Relaxed structures from a DFT study of gaseous Co(SiCl3)(CO)3; name: tricarbonyl(trichlorosilyl)cobalt

They can include metastable forms and fragments. An ion may have rearranged or come apart. Learned potentials proposed many of the starting structures.

The neutral form of Co(SiCl3)(CO)3 (3 C, 3 Cl, 1 Co, 3 O and 1 Si atoms, singlet), relaxed in ωB97X-D3(BJ):
11
pbc="F F F"
Co -0.38 0.347 0.191
Cl 1.566 -1.331 -2.511
Si 0.801 -1.271 -0.627
Cl -1.192 -1.93 -0.675
Cl 1.906 -2.586 0.463
C 0.396 0.105 1.764
O 0.948 0.039 2.756
C 0.061 1.355 -1.196
O 0.403 2.054 -2.025
C -1.806 1.313 0.756
O -2.703 1.907 1.104

The cation of Co(SiCl3)(CO)3 (3 C, 3 Cl, 1 Co, 3 O and 1 Si atoms, charge +1, doublet), relaxed in ωB97X-D3(BJ):
11
pbc="F F F"
Co -0.447 0.303 0.077
Cl 0.815 -2.667 -1.665
Si 0.41 -1.729 0.043
Cl -1.653 -1.664 0.439
Cl 1.445 -2.45 1.584
C 0.896 0.929 1.238
O 1.71 1.291 1.92
C 0.286 0.718 -1.61
O 0.74 0.953 -2.609
C -1.736 1.737 0.244
O -2.466 2.579 0.338

The anion of Co(SiCl3)(CO)3 (3 C, 3 Cl, 1 Co, 3 O and 1 Si atoms, charge -1, doublet), relaxed in ωB97X-D3(BJ):
11
pbc="F F F"
Co -0.166 -0.958 0.334
Cl 0.671 1.345 -2.426
Si 0.189 1.1 -0.385
Cl 1.76 2.184 0.518
Cl -1.398 2.48 -0.193
C -1.536 -1.203 -0.779
O -2.405 -1.288 -1.524
C 1.465 -1.497 -0.137
O 2.531 -1.769 -0.465
C -0.466 -0.411 2.003
O -0.644 0.016 3.053
